Relaxed surfaces of Al6NiPt3 (P3m1)

Miller indices refer to the conventional cell with roughly a = 4.2 Å, c = 10.2 Å. A slab's termination, or an adsorbate's site, needn't be the most stable one. Unless it was free, the lattice is the bulk crystal's, which may come from another functional.

A (01-12) slab (18 Al, 3 Ni and 9 Pt atoms), relaxed in RPBE with the first 18 atoms held:
30
Lattice="4.2244 0 0 0 12.6947 0 0 0 22.1323" pbc="T T F"
Al 2.112 7.877 6.164
Al 0 1.398 6.26
Pt 0 9.274 6.405
Pt 2.112 2.81 6.45
Al 0 4.27 6.668
Al 2.112 10.723 6.67
Pt 2.112 5.638 7.311
Ni 0 11.935 7.396
Al 2.112 0.686 7.813
Al 0 7.086 7.756
Al 0 9.782 8.85
Al 2.112 3.307 8.94
Pt 0 4.858 9.338
Pt 2.112 11.296 9.274
Al 0 0.028 9.76
Al 2.112 6.279 9.828
Pt 0 7.708 10.312
Ni 2.112 1.301 10.354
Al 0 2.776 10.732
Al 2.112 9.186 10.711
Al 2.112 11.9 11.817
Al 0 5.451 11.894
Pt 0 0.672 12.25
Pt 2.112 6.926 12.339
Al 2.112 1.971 12.897
Al 0 8.275 13
Ni 0 3.321 13.11
Pt 2.112 9.755 13.185
Al 2.112 4.619 13.355
Al 0 11.131 13.42

A (01-12) slab with C added as an adsorbate (36 Al, 1 C, 6 Ni and 18 Pt atoms), relaxed in RPBE with the first 36 atoms held:
61
Lattice="8.4488 0 0 0 12.6947 0 0 0 22.1323" pbc="T T F"
Al 2.112 7.877 6.164
Al 6.337 7.877 6.164
Al 0 1.398 6.26
Al 4.224 1.398 6.26
Pt 0 9.274 6.405
Pt 4.224 9.274 6.405
Pt 2.112 2.81 6.45
Pt 6.337 2.81 6.45
Al 0 4.27 6.668
Al 4.224 4.27 6.668
Al 2.112 10.723 6.67
Al 6.337 10.723 6.67
Pt 2.112 5.638 7.311
Pt 6.337 5.638 7.311
Ni 0 11.935 7.396
Ni 4.224 11.935 7.396
Al 2.112 0.686 7.813
Al 6.337 0.686 7.813
Al 0 7.086 7.756
Al 4.224 7.086 7.756
Al 0 9.782 8.85
Al 4.224 9.782 8.85
Al 2.112 3.307 8.94
Al 6.337 3.307 8.94
Pt 0 4.858 9.338
Pt 4.224 4.858 9.338
Pt 2.112 11.296 9.274
Pt 6.337 11.296 9.274
Al 0 0.028 9.76
Al 4.224 0.028 9.76
Al 2.112 6.279 9.828
Al 6.337 6.279 9.828
Pt 0 7.708 10.312
Pt 4.224 7.708 10.312
Ni 2.112 1.301 10.354
Ni 6.337 1.301 10.354
Al 2.112 9.205 10.7
Al 6.337 9.186 10.722
Al 0.005 2.788 10.778
Al 4.22 2.788 10.778
Al 2.112 11.861 11.774
Al 6.337 11.876 11.812
Al 0.036 5.468 11.88
Al 4.189 5.468 11.88
Pt 4.256 0.642 12.222
Pt 8.417 0.642 12.222
Pt 6.337 6.915 12.343
Pt 2.112 7.072 12.307
Al 6.337 2.036 12.83
Al 2.112 1.629 12.978
Al 4.25 8.312 12.989
Al 8.423 8.312 12.989
Ni 0.218 3.418 13.226
Ni 4.007 3.418 13.226
Pt 2.112 9.806 13.203
Pt 6.337 9.767 13.215
Al 6.337 4.604 13.305
Al 0.003 11.158 13.474
Al 4.222 11.158 13.474
Al 2.113 5.176 13.722
C 2.112 3.31 13.843

A (01-12) slab with C added as an adsorbate (36 Al, 1 C, 6 Ni and 18 Pt atoms), relaxed in RPBE with the first 36 atoms held:
61
Lattice="8.4488 0 0 0 12.6947 0 0 0 22.1323" pbc="T T F"
Al 2.112 7.877 6.164
Al 6.337 7.877 6.164
Al 0 1.398 6.26
Al 4.224 1.398 6.26
Pt 0 9.274 6.405
Pt 4.224 9.274 6.405
Pt 2.112 2.81 6.45
Pt 6.337 2.81 6.45
Al 0 4.27 6.668
Al 4.224 4.27 6.668
Al 2.112 10.723 6.67
Al 6.337 10.723 6.67
Pt 2.112 5.638 7.311
Pt 6.337 5.638 7.311
Ni 0 11.935 7.396
Ni 4.224 11.935 7.396
Al 2.112 0.686 7.813
Al 6.337 0.686 7.813
Al 0 7.086 7.756
Al 4.224 7.086 7.756
Al 0 9.782 8.85
Al 4.224 9.782 8.85
Al 2.112 3.307 8.94
Al 6.337 3.307 8.94
Pt 0 4.858 9.338
Pt 4.224 4.858 9.338
Pt 2.112 11.296 9.274
Pt 6.337 11.296 9.274
Al 0 0.028 9.76
Al 4.224 0.028 9.76
Al 2.112 6.279 9.828
Al 6.337 6.279 9.828
Pt 0 7.708 10.312
Pt 4.224 7.708 10.312
Ni 2.112 1.301 10.354
Ni 6.337 1.301 10.354
Al 0 2.737 10.694
Al 4.224 2.779 10.736
Al 2.115 9.195 10.719
Al 6.333 9.195 10.719
Al 0 5.534 11.849
Al 2.106 11.889 11.813
Al 6.343 11.889 11.813
Al 4.224 5.449 11.936
Pt 0 0.625 12.23
Pt 4.224 0.677 12.248
Pt 2.143 6.966 12.31
Pt 6.305 6.966 12.31
Al 2.152 1.989 12.847
Al 6.297 1.989 12.847
Al 0 8.303 12.977
Al 4.224 8.279 13.043
Ni 0 3.083 13.157
Ni 4.224 3.385 13.186
Pt 2.122 9.765 13.201
Pt 6.327 9.765 13.201
Al 0 11.132 13.441
Al 4.224 11.158 13.458
Al 2.011 4.743 13.555
Al 6.438 4.743 13.555
C 0 4.773 13.811

A (01-12) slab with C added as an adsorbate (36 Al, 1 C, 6 Ni and 18 Pt atoms), relaxed in RPBE with the first 36 atoms held:
61
Lattice="8.4488 0 0 0 12.6947 0 0 0 22.1323" pbc="T T F"
Al 0 11.149 6.196
Al 4.224 11.149 6.196
Al 2.112 4.642 6.26
Al 6.337 4.642 6.26
Pt 2.112 9.772 6.431
Pt 6.337 9.772 6.431
Ni 0 3.343 6.492
Ni 4.224 3.343 6.492
Al 0 8.29 6.632
Al 4.224 8.29 6.632
Al 2.112 1.988 6.729
Al 6.337 1.988 6.729
Pt 2.112 6.942 7.293
Pt 6.337 6.942 7.293
Pt 0 0.684 7.377
Pt 4.224 0.684 7.377
Al 0 5.468 7.73
Al 4.224 5.468 7.73
Al 2.112 11.915 7.808
Al 6.337 11.915 7.808
Al 0 2.81 8.85
Al 4.224 2.81 8.85
Al 2.112 9.219 8.893
Al 6.337 9.219 8.893
Ni 2.112 1.301 9.278
Ni 6.337 1.301 9.278
Pt 0 7.708 9.32
Pt 4.224 7.708 9.32
Al 2.112 6.279 9.804
Al 6.337 6.279 9.804
Al 0 0.028 9.873
Al 4.224 0.028 9.873
Pt 0 4.858 10.294
Pt 4.224 4.858 10.294
Pt 2.112 11.296 10.358
Pt 6.337 11.296 10.358
Al 2.11 3.328 10.664
Al 6.337 3.343 10.677
Al 0.013 9.813 10.711
Al 4.215 9.823 10.737
Al 6.372 0.731 11.801
Al 2.111 0.69 11.894
Al 0.007 7.11 11.853
Al 4.24 7.116 11.857
Ni 8.33 11.87 12.203
Ni 4.253 11.966 12.205
Pt 2.131 5.692 12.316
Pt 6.358 5.656 12.324
Al 6.285 10.701 12.91
Al 0.037 4.308 12.955
Al 4.276 4.316 12.977
Pt 2.178 2.897 13.145
Pt 6.407 2.823 13.198
Pt 4.204 9.305 13.209
Pt 8.445 9.282 13.175
Al 2.161 10.897 13.189
Al 4.268 1.446 13.333
Al 2.112 7.93 13.437
Al 6.329 7.902 13.47
C 0.984 12.449 13.608
Al 0.052 1.463 13.69

A (01-12) slab (36 Al, 6 Ni and 18 Pt atoms), relaxed in RPBE with the first 36 atoms held:
60
Lattice="8.4488 0 0 0 12.6947 0 0 0 22.1323" pbc="T T F"
Al 2.112 7.877 6.164
Al 6.337 7.877 6.164
Al 0 1.398 6.26
Al 4.224 1.398 6.26
Pt 0 9.274 6.405
Pt 4.224 9.274 6.405
Pt 2.112 2.81 6.45
Pt 6.337 2.81 6.45
Al 0 4.27 6.668
Al 4.224 4.27 6.668
Al 2.112 10.723 6.67
Al 6.337 10.723 6.67
Pt 2.112 5.638 7.311
Pt 6.337 5.638 7.311
Ni 0 11.935 7.396
Ni 4.224 11.935 7.396
Al 2.112 0.686 7.813
Al 6.337 0.686 7.813
Al 0 7.086 7.756
Al 4.224 7.086 7.756
Al 0 9.782 8.85
Al 4.224 9.782 8.85
Al 2.112 3.307 8.94
Al 6.337 3.307 8.94
Pt 0 4.858 9.338
Pt 4.224 4.858 9.338
Pt 2.112 11.296 9.274
Pt 6.337 11.296 9.274
Al 0 0.028 9.76
Al 4.224 0.028 9.76
Al 2.112 6.279 9.828
Al 6.337 6.279 9.828
Pt 0 7.708 10.312
Pt 4.224 7.708 10.312
Ni 2.112 1.301 10.354
Ni 6.337 1.301 10.354
Al 0 2.782 10.742
Al 4.224 2.782 10.742
Al 2.112 9.194 10.725
Al 6.337 9.194 10.725
Al 2.112 11.9 11.815
Al 6.337 11.9 11.815
Al 0 5.448 11.893
Al 4.224 5.448 11.893
Pt 0 0.678 12.251
Pt 4.224 0.678 12.251
Pt 2.112 6.931 12.334
Pt 6.337 6.931 12.334
Al 2.112 1.968 12.904
Al 6.337 1.968 12.904
Al 0 8.269 12.999
Al 4.224 8.269 12.999
Ni 0 3.327 13.127
Ni 4.224 3.327 13.127
Pt 2.112 9.761 13.201
Pt 6.337 9.761 13.2
Al 2.112 4.634 13.384
Al 6.337 4.634 13.384
Al 0 11.147 13.443
Al 4.224 11.147 13.443

A (01-12) slab with O added as an adsorbate (36 Al, 6 Ni, 1 O and 18 Pt atoms), relaxed in RPBE with the first 36 atoms held:
61
Lattice="8.4488 0 0 0 12.6947 0 0 0 22.1323" pbc="T T F"
Al 2.112 7.877 6.164
Al 6.337 7.877 6.164
Al 0 1.398 6.26
Al 4.224 1.398 6.26
Pt 0 9.274 6.405
Pt 4.224 9.274 6.405
Pt 2.112 2.81 6.45
Pt 6.337 2.81 6.45
Al 0 4.27 6.668
Al 4.224 4.27 6.668
Al 2.112 10.723 6.67
Al 6.337 10.723 6.67
Pt 2.112 5.638 7.311
Pt 6.337 5.638 7.311
Ni 0 11.935 7.396
Ni 4.224 11.935 7.396
Al 2.112 0.686 7.813
Al 6.337 0.686 7.813
Al 0 7.086 7.756
Al 4.224 7.086 7.756
Al 0 9.782 8.85
Al 4.224 9.782 8.85
Al 2.112 3.307 8.94
Al 6.337 3.307 8.94
Pt 0 4.858 9.338
Pt 4.224 4.858 9.338
Pt 2.112 11.296 9.274
Pt 6.337 11.296 9.274
Al 0 0.028 9.76
Al 4.224 0.028 9.76
Al 2.112 6.279 9.828
Al 6.337 6.279 9.828
Pt 0 7.708 10.312
Pt 4.224 7.708 10.312
Ni 2.112 1.301 10.354
Ni 6.337 1.301 10.354
Al 4.218 2.764 10.717
Al 2.111 9.184 10.716
Al 6.338 9.196 10.726
Al 8.419 2.782 10.754
Al 2.13 11.869 11.801
Al 6.338 11.899 11.814
Al 4.274 5.439 11.859
Al 8.443 5.445 11.875
Pt 0.031 0.656 12.235
Pt 4.225 0.682 12.267
Pt 6.344 6.946 12.334
Pt 2.117 6.928 12.358
Al 6.38 1.965 12.885
Al 0.002 8.269 13.012
Al 4.237 8.265 13.012
Al 2.123 1.797 13.068
Ni 4.358 3.328 13.067
Ni 8.391 3.346 13.143
Pt 2.123 9.744 13.197
Pt 6.342 9.768 13.205
Al 6.364 4.648 13.386
Al 2.212 4.697 13.377
Al 0.015 11.143 13.448
Al 4.229 11.146 13.45
O 1.792 3.172 14.204

A (01-12) slab with O added as an adsorbate (36 Al, 6 Ni, 1 O and 18 Pt atoms), relaxed in RPBE with the first 36 atoms held:
61
Lattice="8.4488 0 0 0 12.6947 0 0 0 22.1323" pbc="T T F"
Al 2.112 7.877 6.164
Al 6.337 7.877 6.164
Al 0 1.398 6.26
Al 4.224 1.398 6.26
Pt 0 9.274 6.405
Pt 4.224 9.274 6.405
Pt 2.112 2.81 6.45
Pt 6.337 2.81 6.45
Al 0 4.27 6.668
Al 4.224 4.27 6.668
Al 2.112 10.723 6.67
Al 6.337 10.723 6.67
Pt 2.112 5.638 7.311
Pt 6.337 5.638 7.311
Ni 0 11.935 7.396
Ni 4.224 11.935 7.396
Al 2.112 0.686 7.813
Al 6.337 0.686 7.813
Al 0 7.086 7.756
Al 4.224 7.086 7.756
Al 0 9.782 8.85
Al 4.224 9.782 8.85
Al 2.112 3.307 8.94
Al 6.337 3.307 8.94
Pt 0 4.858 9.338
Pt 4.224 4.858 9.338
Pt 2.112 11.296 9.274
Pt 6.337 11.296 9.274
Al 0 0.028 9.76
Al 4.224 0.028 9.76
Al 2.112 6.279 9.828
Al 6.337 6.279 9.828
Pt 0 7.708 10.312
Pt 4.224 7.708 10.312
Ni 2.112 1.301 10.354
Ni 6.337 1.301 10.354
Al 4.236 2.776 10.74
Al 8.437 2.776 10.74
Al 2.112 9.186 10.713
Al 6.337 9.196 10.727
Al 2.112 11.865 11.798
Al 6.337 11.898 11.815
Al 4.258 5.439 11.869
Al 8.415 5.439 11.869
Pt 0.013 0.669 12.249
Pt 4.211 0.669 12.249
Pt 2.112 6.943 12.348
Pt 6.337 6.944 12.333
Al 6.337 1.976 12.878
Al 4.232 8.27 13.008
Al 8.442 8.27 13.008
Al 2.112 1.773 13.059
Ni 4.31 3.338 13.116
Ni 8.364 3.338 13.116
Pt 2.112 9.748 13.197
Pt 6.337 9.769 13.207
Al 6.337 4.65 13.408
Al 2.112 4.722 13.359
Al 0.005 11.149 13.453
Al 4.22 11.149 13.453
O 2.112 3.162 14.205
